Relaxed structures from a DFT study of the gas-phase reaction Al(CH3CH(CH3)O)(CH3)2 + cyclo[OSiH2OSiH2OSiH2OSiH2] → Al(OSiH2OSiH2OSiH2OSiH2CH3)(CH3CH(CH3)O)(CH3); second reactant: a molecular model of a siloxane ring of four Si, surface modeled: silica

They can include metastable forms and fragments. Learned potentials proposed many of the starting structures.

A free molecule (1 Al, 5 C, 21 H, 5 O and 4 Si atoms, singlet), relaxed in ωB97X-D3(BJ):
36
pbc="F F F"
Al 0.615 -0.176 -1.003
C 0.838 -0.091 -2.931
H 0.09 0.564 -3.409
H 1.837 0.294 -3.199
H 0.747 -1.086 -3.398
C -1.648 -2.754 -0.52
H -2.513 -3.404 -0.724
H -1.242 -3.01 0.469
H -0.873 -2.971 -1.276
C -2.038 -1.28 -0.575
H -2.81 -1.092 0.195
C -2.608 -0.888 -1.936
H -1.882 -1.101 -2.737
H -3.53 -1.451 -2.151
H -2.844 0.186 -1.963
O -0.921 -0.476 -0.238
C 2.474 2.441 1.681
H 2.686 1.406 1.987
H 3.385 3.043 1.823
H 1.69 2.843 2.341
Si 1.943 2.507 -0.088
H 2.903 1.88 -1.02
H 1.631 3.887 -0.529
O 0.517 1.599 -0.289
Si -0.923 1.913 0.57
H -0.716 3.354 0.879
H -2.117 1.797 -0.278
O -0.968 1.186 2.013
Si -0.622 -0.247 2.739
H -1.599 -1.287 2.351
H -0.717 0.021 4.192
O 0.904 -0.704 2.423
Si 1.86 -1.552 1.383
H 3.215 -1.555 1.984
H 1.328 -2.938 1.305
O 1.905 -0.856 -0.07

The reactants' complex (1 Al, 5 C, 21 H, 5 O and 4 Si atoms, singlet), relaxed in ωB97X-D3(BJ):
36
pbc="F F F"
Al -0.033 1.306 -0.917
C 0.053 3.247 -0.75
H -0.797 3.741 -1.252
H 0.04 3.57 0.305
H 0.969 3.656 -1.21
C 0.065 0.385 -2.636
H -0.005 -0.71 -2.52
H -0.738 0.693 -3.328
H 1.018 0.599 -3.15
C -3.235 1.613 0.522
H -2.832 2.219 1.346
H -3.106 2.177 -0.417
H -4.313 1.464 0.686
C -2.513 0.275 0.44
H -2.647 -0.265 1.396
C -3.004 -0.605 -0.702
H -2.431 -1.543 -0.74
H -4.07 -0.849 -0.573
H -2.883 -0.087 -1.667
O -1.112 0.507 0.301
O 3.303 -1.082 -0.399
Si 2.799 -2.644 -0.42
H 1.473 -2.687 -1.085
H 3.806 -3.434 -1.155
O 2.674 -3.228 1.096
Si 2.021 -2.58 2.462
H 3.067 -2.556 3.508
H 0.878 -3.433 2.871
O 1.54 -1.06 2.157
Si 0.161 -0.381 1.408
H -0.352 0.376 2.57
H -0.482 -1.665 1.019
O 1.186 0.478 0.271
Si 2.851 0.386 0.12
H 3.505 0.747 1.387
H 3.143 1.371 -0.945
